Relaxed structures from a DFT study of interstitial H in amorphous InGaZnO4 of low density (5.24 g/cm³)

They can include metastable forms and reference structures, such as a clean host or a free molecule. Learned potentials proposed many of the starting structures, and made any amorphous part.

A periodic cell (Ga24HIn24O96Zn24, charge +1), relaxed in r2SCAN:
169
Lattice="13.3354 0 0 0 13.3354 0 0 0 13.3354" pbc="T T T"
Ga 11.091 1.231 0.134
O 13.143 5.077 0.085
O 6.215 8.902 0.114
In 12.934 9.643 0.283
O 9.322 1.81 0.39
O 4.53 3.315 0.516
Zn 7.405 7.321 0.523
O 4.406 11.236 0.499
O 6.682 0.52 0.586
Ga 8.892 3.589 0.635
Ga 5.559 4.867 0.628
In 1.086 6.582 0.567
O 3.108 6.934 0.633
Zn 5.013 12.968 0.682
Zn 0.056 3.393 0.866
O 10.966 9.909 0.898
Ga 1.998 0.933 1.197
Zn 5.907 2.196 1.232
O 7.1 3.828 1.151
O 1.711 2.705 1.466
O 8.813 12.36 1.489
O 11.612 0.183 1.605
O 0.178 8.143 1.622
O 3.708 0.574 1.748
In 5.658 10.037 1.721
In 10.752 11.642 1.935
O 12.042 2.828 2.195
In 3.306 3.795 2.183
O 9.433 4.251 2.279
O 4.861 5.285 2.321
O 7.725 6.704 2.318
O 13.19 10.761 2.39
O 4.103 8.895 2.47
O 0.884 0.3 2.592
O 1.875 5.424 2.586
In 7.492 0.045 2.663
In 3.596 6.871 2.742
Ga 12.574 1.193 2.829
Zn 7.62 4.846 2.917
O 5.886 11.923 2.93
O 5.981 1.456 3.2
Ga 11.002 4.078 3.156
Ga 0.054 9.058 3.209
O 7.07 9.405 3.215
O 12.231 5.477 3.332
Ga 0.967 11.916 3.291
O 2.785 11.532 3.464
In 4.235 13.149 3.684
Ga 0.604 4.924 3.83
Ga 7.69 7.758 3.803
Ga 3.221 9.772 3.801
O 10.461 11.345 3.966
O 3.91 3.132 4.138
O 1.642 8.933 4.145
O 0.643 3.158 4.366
O 12.164 8.562 4.431
O 12.036 1.02 4.551
Ga 5.693 2.733 4.558
O 6.791 4.181 4.556
O 8.155 0.143 4.715
In 6.565 10.75 4.68
O 3.482 6.975 4.85
O 9.192 8.146 4.837
Zn 10.569 9.568 4.794
O 10.724 3.589 4.873
Zn 12.086 6.672 4.863
O 4.628 9.819 5.042
O 0.349 11.891 5.034
O 6.644 6.945 5.126
O 2.972 0.493 5.156
Ga 9.524 12.305 5.218
In 2.356 2.432 5.295
Zn 12.342 2.73 5.482
O 0.613 5.85 5.46
Zn 1.754 7.501 5.567
Ga 12.458 13.071 5.748
O 8.3 11.04 5.787
O 5.564 12.295 5.759
Ga 6.957 5.26 6.107
In 4.957 7.778 6.075
Zn 1.804 12.67 6.136
Ga 6.883 0.233 6.17
O 5.86 1.781 6.155
O 8.791 5.486 6.316
Ga 9.478 7.153 6.383
O 10.811 12.705 6.49
Zn 10.205 4.168 6.603
O 11.275 6.838 6.606
O 10.613 9.752 6.881
In 4.453 10.787 6.943
O 0.314 0.349 7.027
O 1.645 2.935 7.115
Zn 0.492 4.624 7.052
O 6.436 9.509 7.113
O 0.971 8.278 7.154
O 12.149 3.525 7.267
O 5.671 6.321 7.521
O 3.792 8.832 7.477
In 8.566 9.916 7.495
O 2.579 11.625 7.526
O 6.912 4.038 7.551
In 12.217 8.452 7.577
O 7.696 0.052 7.806
Zn 11.32 11.392 7.805
O 8.723 7.896 7.904
Zn 1.452 10.08 7.991
H 6.236 9.433 8.065
Ga 0.951 1.597 8.211
In 5.777 2.335 8.291
O 9.695 3.35 8.328
O 12.884 10.393 8.364
O 1.3 5.274 8.642
Zn 4.283 5.438 8.744
In 7.119 7.033 8.874
Ga 11.538 2.973 9.018
O 4.319 3.604 8.984
Ga 8.125 4.09 8.975
In 1.525 7.267 9.004
O 4.821 11.048 9.001
O 5.195 0.482 9.117
In 8.861 1.225 9.116
O 2.373 1.105 9.269
O 8.056 10.739 9.326
In 3.414 12.708 9.267
O 12.781 7.605 9.422
O 10.82 1.308 9.524
O 13.253 2.192 9.586
In 4.172 8.851 9.576
In 6.525 12.28 9.569
O 7.387 2.545 9.7
O 3.5 6.853 9.657
O 2.023 9.276 9.709
O 10.838 11.711 9.672
Zn 2.968 2.863 10.012
O 8.146 5.634 9.953
O 6.241 8.499 9.986
Zn 0.532 4.271 10.059
O 11.922 4.378 10.182
Zn 12.529 10.691 10.283
Ga 9.261 11.55 10.497
Zn 11.686 0.038 10.636
O 0.023 12.408 10.747
O 8.24 13.151 10.7
Ga 12.33 7.716 11.167
O 3.082 12.043 11.242
O 1.74 3.419 11.293
O 6.037 11.317 11.463
Zn 0.564 1.928 11.593
Zn 9.13 6.249 11.557
In 7.156 9.504 11.613
O 11.812 9.474 11.635
Zn 1.89 9.148 11.651
O 3.886 9.133 11.744
O 11.04 6.666 11.833
Ga 4.337 10.92 12.04
Ga 1.362 12.255 11.97
O 8.834 10.787 12.098
In 11.535 4.624 12.179
O 0.592 7.784 12.175
O 8.559 7.978 12.332
O 10.618 13.201 12.309
O 9.484 4.54 12.546
O 12.274 2.452 12.715
Zn 10.021 9.285 12.677
O 1.199 10.614 12.773
O 1.347 0.529 12.861
O 5.965 6.264 12.933
Zn 4.564 7.661 12.928
In 8.527 13.223 12.878

A periodic cell (Ga24HIn24O96Zn24, charge +1), relaxed in HSE06:
169
Lattice="13.3354 0 0 0 13.3354 0 0 0 13.3354" pbc="T T T"
Ga 11.078 1.252 0.145
O 13.136 5.077 0.113
O 6.217 8.901 0.139
In 12.913 9.804 0.327
O 9.314 1.861 0.385
O 4.507 3.337 0.55
In 1.089 6.599 0.464
Zn 7.397 7.306 0.546
O 4.454 11.239 0.477
O 6.638 0.569 0.565
Ga 8.885 3.634 0.653
Ga 5.53 4.885 0.656
O 3.085 6.949 0.661
Zn 4.977 12.998 0.653
Zn 0.045 3.398 0.905
O 10.938 9.986 0.882
Ga 1.976 0.936 1.205
Zn 5.905 2.237 1.245
O 7.092 3.864 1.159
O 8.712 12.416 1.437
O 1.706 2.703 1.492
O 0.155 8.166 1.479
O 11.547 0.176 1.612
In 5.654 10.039 1.731
O 3.676 0.547 1.755
In 10.597 11.684 1.902
O 12.026 2.805 2.214
In 3.288 3.808 2.212
O 9.428 4.255 2.303
O 4.829 5.304 2.337
O 7.728 6.716 2.348
O 13.261 10.725 2.368
O 4.119 8.888 2.479
O 0.841 0.272 2.564
O 1.88 5.413 2.626
In 7.43 0.06 2.67
Ga 12.536 1.16 2.83
In 3.56 6.875 2.764
Zn 7.618 4.86 2.945
O 5.86 11.933 2.951
Ga 0.081 9.002 3.125
O 5.962 1.48 3.203
Ga 10.993 4.057 3.179
O 7.057 9.426 3.233
Ga 0.966 11.906 3.294
O 12.227 5.441 3.355
O 2.775 11.511 3.486
In 4.201 13.137 3.672
Ga 7.685 7.78 3.819
Ga 3.22 9.752 3.801
Ga 0.605 4.916 3.853
O 10.412 11.35 3.926
O 1.66 8.844 4.062
O 3.898 3.142 4.158
O 12.16 8.546 4.322
O 0.648 3.161 4.406
O 12.032 1.005 4.555
Ga 5.677 2.743 4.576
O 6.775 4.19 4.579
O 8.142 0.147 4.7
In 6.544 10.759 4.695
O 9.189 8.162 4.846
Zn 10.593 9.565 4.759
O 10.703 3.551 4.886
Zn 12.098 6.684 4.851
O 3.501 6.986 4.87
O 4.614 9.826 5.049
O 0.347 11.89 5.031
O 2.955 0.5 5.13
O 6.658 6.954 5.144
Ga 9.515 12.31 5.205
In 2.359 2.437 5.316
Zn 12.336 2.719 5.489
O 0.609 5.853 5.469
Zn 1.761 7.491 5.58
O 8.285 11.064 5.779
O 5.569 12.291 5.786
Ga 12.463 13.066 5.751
Ga 6.968 5.262 6.129
In 4.975 7.77 6.086
Zn 1.807 12.672 6.136
Ga 6.878 0.244 6.165
O 5.846 1.784 6.163
O 8.802 5.494 6.332
Ga 9.488 7.16 6.38
O 10.816 12.683 6.47
Zn 10.187 4.138 6.613
O 11.286 6.883 6.584
O 10.628 9.764 6.856
In 4.451 10.778 6.945
O 0.321 0.364 7.012
O 1.664 2.935 7.132
Zn 0.49 4.624 7.069
O 6.454 9.497 7.089
O 0.981 8.287 7.162
O 12.15 3.512 7.28
O 5.711 6.314 7.531
O 3.841 8.828 7.484
In 8.576 9.915 7.452
O 2.592 11.626 7.521
O 6.932 4.021 7.559
In 12.228 8.473 7.569
O 7.683 0.129 7.806
Zn 11.305 11.392 7.823
O 8.739 7.912 7.897
H 6.244 9.464 8.035
Zn 1.453 10.083 8.005
Ga 0.957 1.595 8.215
In 5.805 2.324 8.306
O 9.699 3.349 8.353
O 12.884 10.403 8.369
O 1.27 5.298 8.658
Zn 4.307 5.425 8.753
In 7.146 7.057 8.868
Ga 11.548 2.961 9.031
O 4.351 3.589 9
Ga 8.129 4.094 8.986
In 1.508 7.274 9.046
O 4.832 11.055 8.984
O 5.209 0.484 9.15
In 8.859 1.238 9.128
O 8.072 10.817 9.226
O 2.382 1.078 9.255
In 3.438 12.701 9.261
O 12.756 7.635 9.393
O 10.811 1.299 9.528
O 13.256 2.171 9.588
O 3.501 6.85 9.627
In 4.188 8.828 9.573
In 6.526 12.273 9.562
O 7.4 2.555 9.725
O 2.051 9.277 9.7
O 10.837 11.689 9.698
O 8.154 5.649 9.939
Zn 3.004 2.818 10.02
O 6.263 8.501 9.99
Zn 0.552 4.263 10.07
O 11.938 4.343 10.217
Zn 12.532 10.679 10.293
Ga 9.237 11.537 10.482
Zn 11.654 0.019 10.657
O 8.231 13.146 10.716
O 0.001 12.397 10.798
Ga 12.386 7.687 11.158
O 3.105 12.038 11.234
O 1.763 3.395 11.284
O 6.059 11.279 11.435
Zn 0.572 1.927 11.606
Zn 9.148 6.242 11.55
Zn 1.899 9.12 11.646
In 7.157 9.46 11.647
O 3.904 9.126 11.735
O 11.915 9.436 11.694
O 11.068 6.671 11.818
O 0.75 7.57 11.937
O 8.862 10.665 12.015
Ga 4.362 10.907 12.023
Ga 1.389 12.249 11.959
In 11.55 4.637 12.193
O 10.564 13.237 12.326
O 8.56 7.932 12.37
O 9.512 4.56 12.572
O 12.285 2.444 12.741
Zn 10.057 9.225 12.659
O 1.218 10.598 12.749
In 8.481 0.027 12.857
O 1.373 0.514 12.862
Zn 4.549 7.661 12.949
O 5.943 6.266 12.954

A periodic cell (Ga24HIn24O96Zn24, charge -1), relaxed in r2SCAN:
169
Lattice="13.3354 0 0 0 13.3354 0 0 0 13.3354" pbc="T T T"
Ga 11.055 1.233 0.109
O 13.142 5.073 0.086
O 6.21 8.872 0.183
In 12.89 9.616 0.287
O 9.298 1.825 0.358
O 4.315 11.178 0.442
O 6.662 0.531 0.515
O 4.503 3.348 0.489
Ga 8.868 3.595 0.626
Ga 5.554 4.873 0.637
In 1.067 6.588 0.608
Zn 7.408 7.307 0.562
O 3.087 6.95 0.68
Zn 5.044 12.857 0.738
Zn 0.033 3.375 0.854
O 10.927 9.906 0.885
O 7.085 3.839 1.143
Ga 2.014 0.937 1.197
Zn 5.855 2.176 1.179
O 1.696 2.714 1.448
O 8.8 12.365 1.422
O 11.574 0.193 1.587
O 0.11 8.128 1.646
O 3.723 0.591 1.728
In 5.594 10.049 1.732
In 10.711 11.647 1.913
O 12.027 2.836 2.201
In 3.28 3.818 2.155
O 9.429 4.262 2.264
O 4.843 5.297 2.326
O 7.761 6.72 2.346
O 13.144 10.772 2.389
In 7.476 0.042 2.628
O 0.853 0.314 2.559
O 1.85 5.442 2.599
O 4.089 8.899 2.563
O 5.866 11.955 2.65
Ga 12.55 1.19 2.808
In 3.593 6.886 2.796
Zn 7.618 4.859 2.923
O 5.998 1.522 3.114
Ga 10.98 4.077 3.164
Ga 0.015 9.078 3.219
O 6.996 9.419 3.272
O 2.753 11.546 3.318
Ga 0.954 11.936 3.258
O 12.205 5.478 3.352
In 4.273 13.116 3.672
Ga 0.585 4.929 3.841
Ga 7.648 7.778 3.832
Ga 3.156 9.826 3.839
O 10.421 11.359 3.947
O 3.855 3.161 4.096
O 1.604 8.907 4.129
O 0.625 3.17 4.377
O 12.116 8.58 4.433
O 12.064 0.996 4.544
Ga 5.647 2.766 4.481
O 6.809 4.162 4.537
O 8.317 0.36 4.586
Zn 10.539 9.61 4.816
In 6.501 10.69 4.81
O 10.697 3.567 4.875
Zn 12.079 6.693 4.873
O 3.51 7 4.901
O 9.136 8.21 4.881
O 0.387 11.859 5.022
O 2.886 0.457 5.07
O 6.61 6.846 5.061
O 4.418 10.019 5.144
Ga 9.561 12.43 5.174
O 5.683 12.57 5.221
In 2.346 2.395 5.275
Zn 12.319 2.712 5.471
O 0.603 5.87 5.46
Zn 1.778 7.514 5.584
Ga 12.525 13.054 5.748
O 8.251 11.354 5.872
Ga 6.932 0.379 5.961
O 5.748 1.842 6.072
Ga 6.965 5.228 6.105
In 5.036 7.829 6.078
Zn 1.885 12.584 6.153
O 8.803 5.508 6.282
Ga 9.464 7.183 6.4
O 10.866 12.726 6.466
Zn 10.171 4.157 6.606
O 11.264 6.863 6.611
O 6.473 9.426 6.599
O 10.546 9.757 6.876
O 0.377 0.304 7.028
Zn 0.475 4.603 7.02
O 1.635 2.927 7.091
O 0.974 8.283 7.159
In 4.633 10.677 7.211
O 12.136 3.506 7.253
In 8.388 9.914 7.362
O 6.961 3.99 7.532
O 5.722 6.301 7.521
In 12.205 8.479 7.573
O 3.87 8.753 7.575
O 2.645 11.568 7.565
H 5.923 11.903 7.555
O 7.558 0.556 7.683
Zn 11.257 11.373 7.778
O 8.718 7.934 7.92
Zn 1.481 10.061 8.036
Ga 0.951 1.592 8.194
In 5.884 2.199 8.257
O 12.876 10.403 8.343
O 9.707 3.419 8.369
O 1.253 5.249 8.617
Zn 4.366 5.366 8.717
O 4.399 3.521 8.93
In 7.107 7.106 8.881
Ga 11.531 2.987 9.018
Ga 8.102 4.122 9
In 1.523 7.223 8.987
In 8.832 1.277 9.155
O 7.989 10.764 9.22
O 5.14 0.455 9.286
O 2.353 1.093 9.26
In 3.347 12.672 9.333
O 12.762 7.588 9.405
O 4.573 10.882 9.43
O 10.803 1.32 9.518
O 13.24 2.182 9.566
O 10.806 11.707 9.645
In 6.394 12.166 9.58
O 3.49 6.729 9.657
In 4.171 8.727 9.672
O 1.977 9.181 9.743
O 7.393 2.61 9.794
O 8.14 5.684 9.947
Zn 3.044 2.817 9.977
Zn 0.562 4.229 10.052
O 11.953 4.374 10.194
O 6.224 8.398 10.164
Zn 12.501 10.694 10.261
Ga 9.195 11.523 10.406
Zn 11.644 0.026 10.619
O 8.195 13.125 10.634
O 13.318 12.403 10.768
Ga 12.326 7.71 11.151
O 1.787 3.367 11.252
O 3.013 12.101 11.331
Zn 0.564 1.918 11.576
Zn 9.108 6.258 11.557
O 11.798 9.465 11.611
O 6.086 11.333 11.577
Zn 1.865 9.144 11.686
In 7.135 9.485 11.7
O 11.031 6.668 11.823
O 3.845 9.101 11.804
O 8.846 10.75 12.018
Ga 4.316 10.924 11.967
Ga 1.302 12.257 12.024
In 11.527 4.631 12.177
O 0.555 7.781 12.213
O 10.573 13.215 12.283
O 8.562 7.962 12.386
O 9.477 4.553 12.546
Zn 10.019 9.276 12.642
O 12.254 2.455 12.704
O 1.135 10.603 12.788
In 8.469 13.228 12.822
O 1.265 0.54 12.895
O 5.96 6.272 12.951
Zn 4.557 7.666 12.98

A periodic cell (Ga24HIn24O96Zn24, charge -1), relaxed in HSE06:
169
Lattice="13.3354 0 0 0 13.3354 0 0 0 13.3354" pbc="T T T"
Ga 11.046 1.252 0.127
O 13.125 5.07 0.131
O 6.202 8.872 0.211
In 12.863 9.782 0.346
O 6.6 0.594 0.442
O 9.301 1.887 0.366
O 4.298 11.176 0.416
O 4.484 3.379 0.509
In 1.068 6.598 0.527
Zn 7.388 7.295 0.594
Ga 8.87 3.649 0.653
Ga 5.526 4.899 0.66
O 3.063 6.963 0.713
Zn 5.019 12.87 0.721
Zn 0.022 3.375 0.899
O 10.888 9.989 0.87
O 7.086 3.897 1.14
Ga 1.999 0.937 1.21
Zn 5.871 2.225 1.158
O 8.691 12.45 1.393
O 1.694 2.709 1.472
O 0.094 8.156 1.517
O 11.519 0.178 1.595
O 3.697 0.582 1.747
In 5.569 10.064 1.728
In 10.54 11.693 1.887
O 12.009 2.81 2.224
In 3.271 3.82 2.178
O 9.43 4.284 2.294
O 4.818 5.313 2.344
O 7.754 6.744 2.383
O 13.204 10.733 2.374
O 0.812 0.289 2.54
O 5.812 11.996 2.539
O 1.863 5.43 2.636
O 4.105 8.889 2.577
In 7.404 0.057 2.68
Ga 12.51 1.154 2.814
In 3.566 6.887 2.818
Zn 7.615 4.881 2.95
O 6.034 1.6 3.08
Ga 10.978 4.063 3.188
Ga 0.04 9.022 3.151
O 6.974 9.459 3.29
O 2.736 11.522 3.315
Ga 0.948 11.925 3.26
O 12.215 5.446 3.377
In 4.234 13.079 3.646
Ga 7.635 7.817 3.85
Ga 3.154 9.806 3.838
Ga 0.597 4.917 3.865
O 10.386 11.357 3.916
O 3.851 3.156 4.11
O 1.617 8.841 4.071
O 12.111 8.555 4.337
O 0.639 3.167 4.417
Ga 5.646 2.779 4.484
O 8.367 0.387 4.577
O 12.061 0.98 4.553
O 6.792 4.186 4.561
Zn 10.566 9.601 4.791
In 6.489 10.696 4.848
O 10.691 3.549 4.892
Zn 12.096 6.696 4.872
O 3.532 7.038 4.92
O 9.13 8.23 4.889
O 0.39 11.859 5.021
O 5.808 12.645 5.03
O 2.901 0.447 5.072
O 6.632 6.864 5.09
O 4.4 10.09 5.137
Ga 9.568 12.428 5.169
In 2.357 2.38 5.287
Zn 12.319 2.701 5.479
O 0.611 5.869 5.472
Zn 1.783 7.511 5.603
Ga 12.534 13.049 5.755
Ga 6.971 0.415 5.938
O 8.248 11.372 5.871
O 5.764 1.851 6.07
Ga 6.983 5.23 6.128
In 5.063 7.812 6.105
Zn 1.886 12.583 6.159
O 8.815 5.521 6.312
Ga 9.465 7.201 6.4
O 10.882 12.692 6.457
Zn 10.173 4.149 6.621
O 11.265 6.898 6.596
O 6.47 9.437 6.591
O 10.553 9.754 6.862
O 0.389 0.33 7.009
Zn 0.497 4.592 7.036
O 1.675 2.922 7.103
O 0.967 8.283 7.173
In 4.592 10.666 7.21
O 12.155 3.492 7.268
In 8.39 9.921 7.335
H 5.718 12.026 7.384
O 6.983 3.983 7.546
O 5.757 6.292 7.54
In 12.202 8.479 7.588
O 3.902 8.744 7.573
O 2.61 11.561 7.589
O 7.57 0.588 7.666
Zn 11.237 11.36 7.803
O 8.712 7.956 7.915
Zn 1.45 10.058 8.063
Ga 0.97 1.593 8.198
In 5.91 2.192 8.256
O 9.725 3.413 8.384
O 12.852 10.392 8.375
O 1.242 5.263 8.636
Zn 4.383 5.348 8.734
In 7.136 7.098 8.889
Ga 11.545 2.968 9.028
O 4.437 3.501 8.956
Ga 8.121 4.109 9.008
In 1.51 7.223 9.026
O 7.984 10.882 9.119
O 2.374 1.071 9.247
In 8.835 1.259 9.154
O 5.167 0.436 9.285
In 3.372 12.661 9.31
O 12.743 7.595 9.393
O 4.606 10.876 9.411
O 10.796 1.303 9.514
O 13.25 2.159 9.567
O 3.499 6.732 9.629
In 6.381 12.153 9.631
In 4.188 8.713 9.665
O 2.003 9.174 9.734
O 10.79 11.685 9.675
O 7.416 2.594 9.798
O 8.158 5.675 9.941
Zn 3.083 2.772 9.997
Zn 0.582 4.215 10.06
O 6.25 8.4 10.147
O 11.971 4.332 10.229
Zn 12.483 10.681 10.295
Ga 9.162 11.514 10.403
Zn 11.602 0.006 10.649
O 8.186 13.125 10.667
O 13.281 12.391 10.828
O 1.808 3.342 11.248
Ga 12.386 7.672 11.158
O 3.019 12.072 11.29
Zn 0.578 1.911 11.596
Zn 9.127 6.24 11.563
O 6.095 11.277 11.577
Zn 1.868 9.102 11.682
In 7.131 9.423 11.734
O 11.895 9.418 11.686
O 11.057 6.668 11.816
O 3.858 9.085 11.785
O 8.87 10.587 11.914
O 0.714 7.559 12
Ga 4.318 10.902 11.956
Ga 1.326 12.244 12.011
In 11.548 4.639 12.192
O 10.509 13.255 12.305
O 8.558 7.901 12.435
O 9.514 4.562 12.569
Zn 10.053 9.196 12.632
O 12.271 2.441 12.732
In 8.416 0.069 12.82
O 1.147 10.578 12.761
O 1.304 0.517 12.895
O 5.931 6.283 12.966
Zn 4.532 7.667 13

A periodic cell (Ga24HIn24O96Zn24, charge -1), relaxed in r2SCAN:
169
Lattice="13.3354 0 0 0 13.3354 0 0 0 13.3354" pbc="T T T"
Ga 11.089 1.209 0.139
O 13.189 5.052 0.133
O 6.199 8.922 0.145
In 12.865 9.638 0.257
O 9.325 1.794 0.39
O 6.692 0.51 0.501
O 4.588 3.308 0.52
O 4.439 11.297 0.491
Ga 8.973 3.583 0.618
Ga 5.565 4.886 0.621
In 1.085 6.605 0.591
O 3.106 6.919 0.62
Zn 7.359 7.343 0.562
Zn 4.996 13.048 0.762
Zn 0.086 3.351 0.909
O 10.886 9.873 0.861
O 7.176 3.905 1.058
Zn 6.048 2.236 1.169
Ga 1.982 0.892 1.265
O 1.764 2.691 1.458
O 8.772 12.3 1.458
O 11.517 0.154 1.627
O 0.098 8.149 1.614
In 5.578 10.031 1.747
O 3.672 0.523 1.875
In 10.705 11.579 1.97
O 12.061 2.795 2.215
In 3.358 3.743 2.21
O 9.532 4.256 2.26
O 4.879 5.28 2.327
O 7.698 6.703 2.353
O 3.989 8.896 2.446
O 12.92 10.753 2.398
O 0.766 0.324 2.587
O 1.936 5.419 2.626
In 7.487 0.02 2.654
In 3.62 6.864 2.747
Zn 7.709 4.82 2.847
Ga 12.441 1.139 2.899
O 5.894 11.9 2.921
O 6.165 1.573 3.048
O 2.463 11.421 2.953
Ga 11.075 4.061 3.201
Ga 13.181 9.038 3.204
Ga 0.736 11.927 3.246
O 6.83 9.294 3.31
O 12.293 5.48 3.371
Ga 2.954 9.773 3.663
In 4.045 12.673 3.693
Ga 0.669 4.935 3.88
Ga 7.562 7.701 3.878
O 10.372 11.332 3.989
O 1.434 8.909 4.128
O 3.938 3.087 4.152
O 0.732 3.181 4.409
O 6.906 4.036 4.424
O 11.966 8.527 4.426
Ga 5.716 2.65 4.478
O 11.97 0.879 4.617
O 8.123 0.188 4.698
O 3.517 7.236 4.841
O 4.15 10.575 4.805
In 6.482 10.704 4.777
O 10.915 3.505 4.903
Zn 12.112 6.665 4.919
O 9.035 8.198 4.895
Zn 10.423 9.606 4.901
O 0.325 11.899 5.031
O 3.039 0.358 5.121
O 6.604 6.739 5.208
Ga 9.476 12.359 5.233
In 2.374 2.283 5.295
Zn 12.499 2.578 5.543
O 0.676 5.915 5.483
Zn 1.768 7.613 5.621
O 8.298 11.044 5.774
Ga 7.219 5.081 5.896
O 9.014 5.415 5.898
O 5.625 12.335 5.876
Ga 12.455 13.038 5.984
Zn 1.764 12.661 6.112
Ga 6.898 0.269 6.18
O 5.969 1.895 6.188
In 4.988 7.674 6.249
Ga 9.403 7.126 6.356
O 0.585 0.976 6.542
O 6.213 9.467 6.528
O 10.63 12.805 6.547
Zn 10.557 4.377 6.562
O 11.206 6.763 6.651
In 4.391 10.754 6.907
Zn 0.792 4.661 7.032
O 10.46 9.655 6.988
O 2.084 3.118 7.151
O 0.879 8.295 7.194
O 12.418 3.616 7.27
In 8.236 9.761 7.386
H 12.815 12.314 7.434
O 3.658 8.844 7.456
O 6.998 4.36 7.578
O 2.486 11.662 7.561
In 12.113 8.379 7.66
O 7.71 0.058 7.817
O 8.412 7.726 7.795
Zn 11.278 11.355 7.76
O 5.209 6.427 7.898
Zn 1.321 10.152 8.037
Ga 1.14 1.803 8.115
In 5.814 2.46 8.3
O 9.938 3.611 8.266
O 12.755 10.206 8.515
O 1.615 5.331 8.664
Ga 8.325 4.155 8.912
Ga 11.682 3.086 8.992
Zn 3.842 5.436 8.979
In 6.902 6.837 8.963
O 4.806 11.065 8.956
O 5.205 0.56 9.13
In 8.957 1.135 9.065
In 1.496 7.38 9.07
O 7.977 10.697 9.23
In 3.43 12.706 9.241
O 2.409 1.11 9.258
O 4.462 3.659 9.269
O 0.036 2.247 9.503
O 7.557 2.581 9.505
O 12.752 7.431 9.453
In 4.183 8.858 9.549
In 6.509 12.299 9.499
O 10.867 1.464 9.56
O 10.79 11.792 9.645
O 2.006 9.396 9.726
Zn 0.73 4.298 10.046
O 8.2 5.629 9.993
O 3.333 6.967 10.018
Zn 3.119 2.72 10.145
O 6.189 8.399 10.097
O 12.134 4.436 10.215
Zn 12.445 10.75 10.338
Ga 9.197 11.485 10.388
Zn 11.651 0.079 10.614
O 8.248 13.13 10.645
O 13.321 12.444 10.774
Ga 12.324 7.705 11.186
O 3.068 12.086 11.24
O 1.824 3.373 11.329
O 6.037 11.336 11.411
Zn 0.586 1.931 11.596
Zn 9.145 6.238 11.598
In 7.102 9.486 11.617
O 11.754 9.451 11.616
Zn 1.9 9.18 11.659
O 3.88 9.207 11.759
O 11.054 6.662 11.898
O 8.809 10.752 12.015
Ga 4.347 10.986 12.038
Ga 1.348 12.269 11.979
In 11.613 4.624 12.183
O 0.576 7.824 12.201
O 10.609 13.21 12.291
O 8.523 7.945 12.363
O 9.563 4.497 12.508
O 12.298 2.428 12.726
Zn 9.965 9.249 12.654
Zn 4.516 7.664 12.847
O 1.136 10.63 12.775
In 8.523 13.17 12.845
O 1.358 0.527 12.895
O 5.935 6.293 12.93
